Relaxed crystal structures

NbW8 (I4/mmm), relaxed in r2SCAN:
{"group": "I4/mmm", "cell": {"a": 9.547, "c": 3.181}, "sites": [["Nb", "2a", 0, 0, 0], ["W", "8h", 0.3314, 0.3314, 0], ["W", "8i", 0.3342, 0, 0]]}

NbW8 (R-3), relaxed in r2SCAN:
{"group": "R-3", "cell": {"a": 7.795, "c": 8.262}, "sites": [["Nb", "3a", 0, 0, 0], ["W", "6c", 0, 0, 0.3348], ["W", "18f", 0.3342, -0.0004, 0.1116]]}

W2Si (Fddd), relaxed in PBEsol:
{"group": "Fddd", "origin": 2, "cell": {"a": 4.848, "b": 8.433, "c": 16.789}, "sites": [["W", "16f", 0.125, 0.2965, 0.125], ["W", "16g", 0.125, 0.125, 0.5454], ["Si", "16g", 0.125, 0.125, 0.0011]]}

Ta3W13 (Amm2), relaxed in r2SCAN:
{"group": "Amm2", "cell": {"a": 6.374, "b": 9.018, "c": 9.025}, "sites": [["Ta", "2a", 0, 0, 0], ["Ta", "4c", 0.2514, 0, 0.2543], ["W", "2a", 0, 0, 0.5055], ["W", "2b", 0.5, 0, 0.0008], ["W", "2b", 0.5, 0, 0.5057], ["W", "4c", 0.2513, 0, 0.7515], ["W", "4d", 0, 0.2479, 0.753], ["W", "4e", 0.5, 0.2476, 0.7531], ["W", "8f", 0.2512, 0.249, 0.5028]]}

Ta3W13 (Pm-3m), relaxed in r2SCAN:
{"group": "Pm-3m", "cell": {"a": 6.376}, "sites": [["Ta", "3c", 0, 0.5, 0.5], ["W", "1a", 0, 0, 0], ["W", "1b", 0.5, 0.5, 0.5], ["W", "3d", 0.5, 0, 0], ["W", "8g", 0.2487, 0.2487, 0.2487]]}
